Relaxed structures from a DFT study of interstitial H at the Si core of the Frank partial of vacancy type in SiC (P63mc)

They can include metastable forms and reference structures, such as a clean host or a free molecule. Learned potentials proposed many of the starting structures, and made any amorphous part.

The defect in the perfect supercell (C384HSi384, charge -1), relaxed in r2SCAN:
769
Lattice="15.992 -20.1532 0 15.992 20.1532 0 0 0 12.3107" pbc="T T T"
C 15.941 -18.231 0
Si 17.767 -17.721 0
C 17.767 -15.761 0
Si 16.001 -15.129 0
C 10.658 -13.228 0
C 15.99 -13.23 0
C 21.323 -13.224 0
Si 14.216 -12.6 0
Si 19.542 -12.601 0
C 8.882 -10.703 0
C 14.213 -10.702 0
C 19.544 -10.702 0
Si 10.659 -10.079 0
Si 15.99 -10.081 0
Si 21.32 -10.08 0
C 10.659 -8.19 0
C 15.99 -8.19 0
C 21.321 -8.19 0
Si 7.106 -7.56 0
Si 12.436 -7.559 0
Si 17.767 -7.56 0
Si 23.098 -7.559 0
C 7.109 -5.669 0
C 12.436 -5.664 0
C 17.767 -5.664 0
C 23.098 -5.664 0
Si 5.331 -5.044 0
Si 10.659 -5.04 0
Si 15.99 -5.041 0
Si 21.321 -5.041 0
Si 26.653 -5.039 0
C 5.336 -3.165 0
C 10.66 -3.152 0
C 15.99 -3.152 0
C 21.321 -3.152 0
C 26.652 -3.152 0
Si 3.559 -2.526 0
Si 8.881 -2.52 0
Si 14.213 -2.521 0
Si 19.544 -2.521 0
Si 24.877 -2.52 0
C 3.595 -0.658 0
C 8.885 -0.626 0
C 14.214 -0.626 0
C 19.544 -0.626 0
C 24.875 -0.626 0
C 30.223 -0.618 0
Si 0.073 0.028 0
Si 5.334 -0.007 0
Si 10.658 -0.003 0
Si 15.99 -0.003 0
Si 21.321 -0.003 0
Si 26.655 -0.003 0
H 1.774 0.647 -0.001
C 5.33 1.888 0
C 10.661 1.886 0
C 15.991 1.886 0
C 21.32 1.886 0
C 26.649 1.887 0
Si 7.103 2.516 0
Si 12.436 2.517 0
Si 17.767 2.517 0
Si 23.098 2.517 0
Si 28.43 2.516 0
C 7.109 4.413 0
C 12.437 4.412 0
C 17.767 4.411 0
C 23.097 4.412 0
C 28.428 4.414 0
Si 5.329 5.039 0
Si 10.659 5.035 0
Si 15.99 5.035 0
Si 21.321 5.035 0
Si 26.653 5.035 0
C 10.66 6.924 0
C 15.99 6.923 0
C 21.32 6.924 0
Si 8.882 7.555 0
Si 14.213 7.555 0
Si 19.544 7.555 0
Si 24.875 7.555 0
C 14.213 9.449 0
C 19.544 9.449 0
C 8.883 9.451 0
Si 10.659 10.074 0
Si 15.99 10.074 0
Si 21.321 10.074 0
C 10.66 11.963 0
C 15.99 11.96 0
C 21.321 11.961 0
Si 12.437 12.595 0
Si 17.767 12.595 0
C 12.437 14.488 0
C 17.767 14.485 0
Si 15.99 15.115 0
C 15.99 16.996 0
Si 14.221 17.648 0
Si 15.093 -17.628 1.538
C 15.098 -15.733 1.544
Si 13.326 -15.116 1.539
Si 18.65 -15.129 1.529
C 13.323 -13.226 1.539
C 18.656 -13.23 1.538
Si 11.548 -12.597 1.539
Si 16.879 -12.601 1.537
C 11.547 -10.702 1.539
C 16.879 -10.702 1.539
C 22.21 -10.701 1.539
Si 13.325 -10.079 1.538
Si 18.655 -10.081 1.538
C 7.994 -8.192 1.539
C 13.324 -8.19 1.539
C 18.655 -8.19 1.539
C 23.986 -8.19 1.539
Si 9.771 -7.559 1.539
Si 15.101 -7.56 1.539
Si 20.432 -7.56 1.539
Si 25.764 -7.558 1.539
C 9.772 -5.665 1.539
C 15.102 -5.664 1.539
C 20.432 -5.664 1.539
C 25.763 -5.664 1.538
Si 7.993 -5.04 1.538
Si 13.324 -5.041 1.539
Si 18.656 -5.041 1.539
Si 23.987 -5.04 1.538
C 2.663 -3.157 1.538
C 7.996 -3.153 1.539
C 13.325 -3.152 1.539
C 18.655 -3.152 1.539
C 23.986 -3.152 1.538
C 29.318 -3.151 1.538
Si 6.216 -2.52 1.538
Si 11.547 -2.521 1.539
Si 16.879 -2.521 1.539
Si 22.21 -2.521 1.538
Si 27.544 -2.518 1.538
C 6.224 -0.627 1.541
C 11.549 -0.626 1.539
C 16.879 -0.626 1.539
C 22.209 -0.626 1.539
C 27.541 -0.625 1.539
Si 2.627 0.028 1.476
Si 7.994 -0.002 1.54
Si 13.324 -0.003 1.539
Si 18.655 -0.003 1.539
Si 23.987 -0.003 1.538
Si 29.329 -0.003 1.531
C 7.997 1.887 1.539
C 13.326 1.886 1.539
C 18.655 1.886 1.539
C 23.985 1.886 1.539
C 29.308 1.888 1.544
Si 4.444 2.525 1.546
Si 9.77 2.517 1.539
Si 15.101 2.517 1.539
Si 20.433 2.517 1.539
Si 25.764 2.517 1.539
C 4.446 4.42 1.538
C 9.773 4.412 1.539
C 15.102 4.411 1.539
C 20.432 4.412 1.539
C 25.762 4.412 1.539
Si 7.993 5.035 1.539
Si 13.324 5.035 1.539
Si 18.656 5.035 1.539
Si 23.987 5.035 1.539
C 7.995 6.925 1.539
C 13.325 6.924 1.539
C 18.655 6.924 1.539
C 23.985 6.924 1.539
Si 6.216 7.556 1.539
Si 11.547 7.555 1.539
Si 16.878 7.555 1.539
Si 22.209 7.555 1.539
C 11.548 9.45 1.539
C 16.878 9.449 1.539
C 22.209 9.449 1.539
Si 7.994 10.074 1.539
Si 13.325 10.074 1.539
Si 18.655 10.074 1.539
Si 23.986 10.074 1.539
C 13.324 11.961 1.539
C 18.655 11.96 1.539
Si 15.102 12.594 1.539
Si 20.432 12.594 1.539
C 15.101 14.485 1.539
C 20.433 14.486 1.539
Si 13.327 15.116 1.538
Si 18.655 15.115 1.539
Si 16.874 17.628 1.546
C 0.865 -0.658 1.575
C 2.688 1.921 1.58
C 15.989 -18.265 3.077
Si 17.772 -17.629 3.084
C 17.763 -15.733 3.082
Si 15.989 -15.115 3.079
C 10.658 -13.228 3.078
C 15.989 -13.224 3.079
C 21.322 -13.226 3.078
Si 14.214 -12.597 3.077
Si 19.543 -12.6 3.076
C 8.882 -10.703 3.078
C 14.212 -10.701 3.078
C 19.544 -10.702 3.077
Si 10.659 -10.079 3.078
Si 15.991 -10.08 3.077
Si 21.32 -10.08 3.078
C 10.659 -8.19 3.078
C 15.99 -8.19 3.078
C 21.321 -8.19 3.078
Si 7.105 -7.558 3.078
Si 12.436 -7.559 3.078
Si 17.767 -7.56 3.077
Si 23.098 -7.559 3.077
C 7.105 -5.664 3.077
C 12.436 -5.664 3.078
C 17.767 -5.664 3.078
C 23.098 -5.664 3.077
Si 5.326 -5.037 3.077
Si 10.659 -5.04 3.078
Si 15.99 -5.041 3.078
Si 21.321 -5.041 3.077
Si 26.653 -5.039 3.077
C 5.327 -3.151 3.077
C 10.66 -3.152 3.078
C 15.99 -3.152 3.078
C 21.321 -3.152 3.077
C 26.651 -3.152 3.077
Si 3.547 -2.505 3.072
Si 8.881 -2.52 3.078
Si 14.213 -2.521 3.078
Si 19.544 -2.521 3.077
Si 24.876 -2.52 3.077
C 3.543 -0.618 3.062
C 8.886 -0.626 3.079
C 14.214 -0.626 3.078
C 19.544 -0.626 3.077
C 24.874 -0.626 3.077
C 30.199 -0.627 3.082
Si 5.315 -0.003 3.073
Si 10.659 -0.003 3.078
Si 15.99 -0.003 3.078
Si 21.321 -0.003 3.077
Si 26.654 -0.002 3.076
C 5.337 1.888 3.081
C 10.661 1.886 3.078
C 15.991 1.886 3.077
C 21.32 1.886 3.078
C 26.647 1.887 3.079
Si 7.106 2.516 3.079
Si 12.436 2.517 3.078
Si 17.767 2.517 3.078
Si 23.098 2.517 3.077
Si 28.427 2.516 3.078
C 7.108 4.413 3.078
C 12.437 4.412 3.078
C 17.767 4.411 3.078
C 23.097 4.412 3.078
C 28.426 4.413 3.078
Si 5.328 5.037 3.076
Si 10.659 5.035 3.078
Si 15.99 5.035 3.078
Si 21.321 5.035 3.078
Si 26.652 5.035 3.078
C 10.66 6.924 3.078
C 15.99 6.923 3.078
C 21.32 6.924 3.078
Si 8.882 7.555 3.078
Si 14.213 7.555 3.078
Si 19.544 7.555 3.078
Si 24.875 7.555 3.078
C 14.213 9.449 3.078
C 19.544 9.449 3.078
C 8.883 9.451 3.078
Si 10.659 10.074 3.078
Si 15.99 10.074 3.078
Si 21.32 10.075 3.078
C 10.659 11.963 3.078
C 15.99 11.96 3.078
C 21.321 11.962 3.078
Si 12.437 12.595 3.077
Si 17.767 12.594 3.078
C 12.436 14.488 3.077
C 17.767 14.485 3.078
Si 15.988 15.109 3.08
C 15.986 16.988 3.083
Si 14.215 17.633 3.078
Si 15.988 20.146 3.082
Si 15.103 -17.637 4.614
C 15.099 -15.739 4.617
Si 13.325 -15.118 4.616
Si 18.653 -15.117 4.616
C 13.324 -13.227 4.617
C 18.656 -13.225 4.617
Si 11.548 -12.598 4.616
Si 16.879 -12.597 4.616
C 11.547 -10.702 4.617
C 16.879 -10.701 4.617
C 22.21 -10.701 4.617
Si 13.325 -10.079 4.616
Si 18.656 -10.079 4.616
C 7.994 -8.19 4.617
C 13.324 -8.19 4.617
C 18.655 -8.189 4.616
C 23.986 -8.19 4.616
Si 9.77 -7.559 4.616
Si 15.101 -7.559 4.616
Si 20.432 -7.559 4.616
Si 25.763 -7.559 4.616
C 9.771 -5.664 4.616
C 15.102 -5.664 4.616
C 20.432 -5.664 4.616
C 25.763 -5.664 4.616
Si 7.992 -5.039 4.616
Si 13.324 -5.041 4.616
Si 18.656 -5.041 4.616
Si 23.987 -5.04 4.616
C 2.663 -3.151 4.615
C 7.993 -3.151 4.616
C 13.325 -3.152 4.616
C 18.655 -3.152 4.616
C 23.986 -3.152 4.616
C 29.315 -3.153 4.617
Si 6.213 -2.518 4.615
Si 11.547 -2.521 4.617
Si 16.879 -2.521 4.616
Si 22.21 -2.521 4.616
Si 27.541 -2.52 4.617
C 0.884 -0.626 4.621
C 6.216 -0.625 4.615
C 11.549 -0.626 4.617
C 16.879 -0.626 4.616
C 22.208 -0.626 4.616
C 27.536 -0.626 4.617
Si 2.665 -0.003 4.605
Si 7.99 -0.003 4.616
Si 13.325 -0.003 4.617
Si 18.656 -0.003 4.616
Si 23.986 -0.003 4.616
Si 29.316 -0.002 4.616
C 2.662 1.888 4.622
C 7.998 1.887 4.618
C 13.326 1.886 4.616
C 18.655 1.886 4.616
C 23.984 1.886 4.617
C 29.314 1.887 4.617
Si 4.439 2.515 4.615
Si 9.771 2.517 4.617
Si 15.102 2.517 4.616
Si 20.432 2.517 4.616
Si 25.762 2.517 4.617
C 4.44 4.414 4.616
C 9.772 4.412 4.617
C 15.102 4.411 4.616
C 20.432 4.412 4.616
C 25.761 4.412 4.617
Si 7.993 5.035 4.616
Si 13.325 5.035 4.616
Si 18.656 5.035 4.616
Si 23.986 5.035 4.616
C 7.995 6.925 4.617
C 13.325 6.924 4.616
C 18.655 6.924 4.616
C 23.985 6.924 4.617
Si 6.216 7.556 4.617
Si 11.547 7.555 4.616
Si 16.878 7.555 4.616
Si 22.209 7.555 4.616
C 11.548 9.45 4.616
C 16.879 9.449 4.616
C 22.209 9.45 4.617
Si 7.994 10.074 4.616
Si 13.324 10.074 4.616
Si 18.655 10.075 4.617
Si 23.986 10.075 4.616
C 13.324 11.961 4.616
C 18.655 11.961 4.617
Si 15.101 12.593 4.617
Si 20.432 12.596 4.616
C 15.1 14.483 4.618
C 20.432 14.489 4.616
Si 13.325 15.113 4.617
Si 18.654 15.117 4.615
Si 16.877 17.633 4.616
C 15.988 -18.265 6.155
Si 17.768 -17.639 6.155
C 17.766 -15.739 6.155
Si 15.99 -15.119 6.155
C 10.658 -13.228 6.155
C 15.99 -13.227 6.155
C 21.321 -13.227 6.155
Si 14.214 -12.598 6.155
Si 19.544 -12.597 6.155
C 8.882 -10.703 6.155
C 14.213 -10.702 6.155
C 19.545 -10.701 6.155
Si 10.659 -10.079 6.155
Si 15.991 -10.079 6.155
Si 21.321 -10.079 6.155
C 10.659 -8.19 6.155
C 15.99 -8.189 6.155
C 21.321 -8.189 6.155
Si 7.105 -7.558 6.155
Si 12.436 -7.559 6.155
Si 17.767 -7.559 6.155
Si 23.098 -7.559 6.155
C 7.105 -5.664 6.155
C 12.436 -5.664 6.155
C 17.767 -5.664 6.155
C 23.098 -5.664 6.155
Si 5.327 -5.037 6.155
Si 10.658 -5.04 6.155
Si 15.99 -5.041 6.155
Si 21.321 -5.041 6.155
Si 26.652 -5.04 6.155
C 5.328 -3.151 6.155
C 10.659 -3.152 6.155
C 15.99 -3.152 6.155
C 21.321 -3.152 6.155
C 26.65 -3.152 6.155
Si 3.548 -2.516 6.155
Si 8.88 -2.52 6.155
Si 14.213 -2.521 6.155
Si 19.544 -2.521 6.155
Si 24.875 -2.521 6.155
C 3.549 -0.624 6.155
C 8.883 -0.626 6.155
C 14.214 -0.626 6.155
C 19.544 -0.626 6.155
C 24.872 -0.626 6.155
C 30.203 -0.626 6.155
Si 0.001 -0.002 6.155
Si 5.325 -0.003 6.155
Si 10.658 -0.003 6.155
Si 15.99 -0.003 6.155
Si 21.321 -0.003 6.155
Si 26.651 -0.002 6.155
C 5.33 1.888 6.155
C 10.662 1.886 6.155
C 15.991 1.886 6.155
C 21.32 1.886 6.155
C 26.649 1.887 6.155
Si 7.104 2.516 6.155
Si 12.437 2.517 6.155
Si 17.767 2.517 6.155
Si 23.097 2.517 6.155
Si 28.429 2.517 6.155
C 7.106 4.413 6.155
C 12.437 4.412 6.155
C 17.767 4.411 6.155
C 23.096 4.412 6.155
C 28.426 4.413 6.155
Si 5.326 5.034 6.155
Si 10.659 5.035 6.155
Si 15.99 5.035 6.155
Si 21.321 5.035 6.155
Si 26.651 5.035 6.155
C 10.66 6.924 6.155
C 15.99 6.923 6.155
C 21.32 6.924 6.155
Si 8.882 7.555 6.155
Si 14.213 7.555 6.155
Si 19.544 7.555 6.155
Si 24.875 7.555 6.155
C 14.213 9.449 6.155
C 19.544 9.449 6.155
C 8.883 9.451 6.155
Si 10.659 10.074 6.155
Si 15.991 10.073 6.155
Si 21.32 10.075 6.155
C 10.659 11.962 6.155
C 15.991 11.96 6.155
C 21.32 11.963 6.155
Si 12.436 12.594 6.155
Si 17.767 12.595 6.155
C 12.435 14.487 6.155
C 17.767 14.488 6.155
Si 15.989 15.113 6.155
C 15.988 16.999 6.155
Si 14.213 17.633 6.155
Si 15.103 -17.637 7.696
C 15.099 -15.739 7.693
Si 13.325 -15.118 7.694
Si 18.653 -15.117 7.695
C 13.324 -13.227 7.694
C 18.656 -13.225 7.693
Si 11.548 -12.598 7.694
Si 16.879 -12.597 7.694
C 11.547 -10.702 7.694
C 16.879 -10.701 7.694
C 22.21 -10.701 7.694
Si 13.325 -10.079 7.694
Si 18.656 -10.079 7.694
C 7.994 -8.19 7.694
C 13.324 -8.19 7.694
C 18.655 -8.189 7.694
C 23.986 -8.19 7.694
Si 9.77 -7.559 7.694
Si 15.101 -7.559 7.694
Si 20.432 -7.559 7.694
Si 25.763 -7.559 7.694
C 9.771 -5.664 7.694
C 15.102 -5.664 7.694
C 20.432 -5.664 7.694
C 25.763 -5.664 7.694
Si 7.992 -5.039 7.694
Si 13.324 -5.041 7.694
Si 18.656 -5.041 7.694
Si 23.987 -5.04 7.694
C 2.663 -3.151 7.695
C 7.993 -3.151 7.694
C 13.325 -3.152 7.694
C 18.655 -3.152 7.694
C 23.986 -3.152 7.694
C 29.315 -3.153 7.693
Si 6.213 -2.518 7.695
Si 11.547 -2.521 7.694
Si 16.879 -2.521 7.694
Si 22.21 -2.521 7.694
Si 27.541 -2.52 7.694
C 0.884 -0.626 7.689
C 6.216 -0.625 7.695
C 11.549 -0.626 7.693
C 16.879 -0.626 7.694
C 22.208 -0.626 7.694
C 27.536 -0.626 7.693
Si 2.665 -0.003 7.705
Si 7.99 -0.003 7.694
Si 13.325 -0.003 7.694
Si 18.655 -0.003 7.694
Si 23.986 -0.003 7.694
Si 29.316 -0.002 7.694
C 2.662 1.888 7.688
C 7.998 1.887 7.693
C 13.326 1.886 7.694
C 18.655 1.886 7.694
C 23.984 1.886 7.694
C 29.314 1.887 7.693
Si 4.439 2.515 7.695
Si 9.771 2.517 7.693
Si 15.102 2.517 7.694
Si 20.432 2.517 7.694
Si 25.762 2.517 7.694
C 4.44 4.414 7.695
C 9.772 4.412 7.694
C 15.102 4.411 7.694
C 20.432 4.412 7.694
C 25.761 4.412 7.694
Si 7.993 5.035 7.694
Si 13.325 5.035 7.694
Si 18.656 5.035 7.694
Si 23.986 5.035 7.694
C 7.995 6.925 7.694
C 13.325 6.924 7.694
C 18.655 6.924 7.694
C 23.985 6.924 7.694
Si 6.216 7.556 7.694
Si 11.547 7.555 7.694
Si 16.878 7.555 7.694
Si 22.209 7.556 7.694
C 11.548 9.45 7.694
C 16.879 9.449 7.694
C 22.209 9.45 7.694
Si 7.994 10.074 7.694
Si 13.324 10.074 7.694
Si 18.655 10.075 7.694
Si 23.986 10.075 7.694
C 13.324 11.961 7.694
C 18.655 11.961 7.694
Si 15.101 12.592 7.693
Si 20.432 12.596 7.694
C 15.1 14.483 7.692
C 20.432 14.489 7.694
Si 13.325 15.113 7.694
Si 18.654 15.117 7.695
Si 16.877 17.633 7.695
C 15.989 -18.265 9.233
Si 17.772 -17.629 9.226
C 17.763 -15.733 9.229
Si 15.989 -15.115 9.232
C 10.658 -13.228 9.233
C 15.989 -13.224 9.232
C 21.322 -13.226 9.232
Si 14.214 -12.597 9.233
Si 19.543 -12.6 9.235
C 8.882 -10.703 9.232
C 14.212 -10.701 9.233
C 19.544 -10.702 9.233
Si 10.659 -10.079 9.233
Si 15.991 -10.08 9.233
Si 21.32 -10.08 9.233
C 10.659 -8.19 9.233
C 15.99 -8.19 9.233
C 21.321 -8.19 9.233
Si 7.105 -7.558 9.233
Si 12.436 -7.559 9.233
Si 17.767 -7.56 9.233
Si 23.098 -7.559 9.233
C 7.105 -5.664 9.233
C 12.436 -5.664 9.233
C 17.767 -5.664 9.233
C 23.098 -5.664 9.233
Si 5.326 -5.037 9.234
Si 10.659 -5.04 9.233
Si 15.99 -5.041 9.233
Si 21.321 -5.041 9.233
Si 26.653 -5.039 9.233
C 5.327 -3.151 9.234
C 10.66 -3.152 9.232
C 15.99 -3.152 9.233
C 21.321 -3.152 9.233
C 26.651 -3.152 9.233
Si 3.547 -2.505 9.238
Si 8.881 -2.52 9.233
Si 14.213 -2.521 9.233
Si 19.544 -2.521 9.233
Si 24.876 -2.52 9.233
C 3.543 -0.618 9.249
C 8.886 -0.626 9.232
C 14.214 -0.626 9.233
C 19.544 -0.626 9.233
C 24.874 -0.626 9.233
C 30.199 -0.627 9.229
Si 5.315 -0.003 9.238
Si 10.659 -0.003 9.232
Si 15.99 -0.003 9.233
Si 21.321 -0.003 9.233
Si 26.654 -0.003 9.234
C 5.338 1.888 9.229
C 10.661 1.886 9.233
C 15.991 1.886 9.233
C 21.32 1.886 9.233
C 26.647 1.887 9.231
Si 7.106 2.515 9.231
Si 12.436 2.517 9.233
Si 17.767 2.517 9.233
Si 23.098 2.517 9.233
Si 28.427 2.516 9.232
C 7.108 4.413 9.232
C 12.437 4.412 9.233
C 17.767 4.411 9.233
C 23.097 4.412 9.233
C 28.426 4.413 9.232
Si 5.328 5.037 9.234
Si 10.659 5.035 9.233
Si 15.99 5.035 9.233
Si 21.321 5.035 9.233
Si 26.652 5.035 9.233
C 10.66 6.924 9.233
C 15.99 6.923 9.233
C 21.32 6.924 9.233
Si 8.882 7.555 9.233
Si 14.213 7.555 9.233
Si 19.544 7.555 9.233
Si 24.875 7.555 9.233
C 14.213 9.449 9.233
C 19.544 9.449 9.233
C 8.883 9.451 9.233
Si 10.659 10.074 9.233
Si 15.99 10.074 9.233
Si 21.32 10.075 9.233
C 10.659 11.963 9.233
C 15.99 11.96 9.233
C 21.321 11.962 9.232
Si 12.437 12.595 9.233
Si 17.767 12.594 9.233
C 12.436 14.488 9.233
C 17.767 14.485 9.232
Si 15.988 15.109 9.23
C 15.986 16.988 9.227
Si 14.215 17.633 9.232
Si 15.988 20.146 9.228
C 0.864 -0.658 10.735
C 2.688 1.922 10.73
Si 15.093 -17.628 10.772
C 15.098 -15.733 10.767
Si 13.326 -15.116 10.771
Si 18.65 -15.129 10.781
C 13.323 -13.226 10.771
C 18.656 -13.23 10.772
Si 11.548 -12.597 10.772
Si 16.879 -12.601 10.773
C 11.547 -10.702 10.772
C 16.879 -10.702 10.772
C 22.21 -10.701 10.771
Si 13.325 -10.079 10.772
Si 18.655 -10.081 10.772
C 7.994 -8.192 10.771
C 13.324 -8.19 10.772
C 18.655 -8.19 10.772
C 23.986 -8.19 10.772
Si 9.771 -7.559 10.771
Si 15.101 -7.56 10.772
Si 20.432 -7.56 10.772
Si 25.764 -7.558 10.772
C 9.772 -5.665 10.771
C 15.102 -5.664 10.772
C 20.432 -5.664 10.772
C 25.763 -5.664 10.772
Si 7.993 -5.04 10.772
Si 13.324 -5.041 10.772
Si 18.656 -5.041 10.772
Si 23.987 -5.04 10.772
C 2.663 -3.157 10.772
C 7.996 -3.153 10.771
C 13.325 -3.152 10.772
C 18.655 -3.152 10.772
C 23.986 -3.152 10.772
C 29.318 -3.151 10.773
Si 6.216 -2.52 10.772
Si 11.547 -2.521 10.772
Si 16.879 -2.521 10.772
Si 22.21 -2.521 10.772
Si 27.544 -2.518 10.772
C 6.224 -0.627 10.769
C 11.549 -0.626 10.771
C 16.879 -0.626 10.772
C 22.209 -0.626 10.772
C 27.541 -0.625 10.772
Si 2.627 0.028 10.835
Si 7.994 -0.002 10.77
Si 13.324 -0.003 10.772
Si 18.655 -0.003 10.772
Si 23.987 -0.003 10.772
Si 29.329 -0.003 10.78
C 7.997 1.887 10.771
C 13.326 1.886 10.772
C 18.655 1.886 10.772
C 23.985 1.886 10.772
C 29.308 1.888 10.767
Si 4.444 2.525 10.764
Si 9.77 2.517 10.772
Si 15.101 2.517 10.772
Si 20.433 2.517 10.772
Si 25.764 2.517 10.772
C 4.447 4.42 10.772
C 9.773 4.412 10.771
C 15.102 4.411 10.772
C 20.432 4.412 10.772
C 25.762 4.412 10.772
Si 7.993 5.035 10.772
Si 13.325 5.035 10.772
Si 18.656 5.035 10.772
Si 23.987 5.035 10.772
C 7.995 6.925 10.771
C 13.325 6.924 10.772
C 18.655 6.924 10.772
C 23.985 6.924 10.772
Si 6.216 7.556 10.772
Si 11.547 7.555 10.772
Si 16.878 7.555 10.772
Si 22.209 7.555 10.772
C 11.548 9.45 10.772
C 16.878 9.449 10.772
C 22.209 9.449 10.771
Si 7.994 10.074 10.772
Si 13.325 10.074 10.772
Si 18.655 10.074 10.772
Si 23.986 10.074 10.771
C 13.324 11.961 10.772
C 18.655 11.96 10.772
Si 15.102 12.594 10.772
Si 20.432 12.594 10.771
C 15.101 14.485 10.771
C 20.433 14.486 10.772
Si 13.327 15.116 10.772
Si 18.655 15.115 10.772
Si 16.874 17.627 10.764
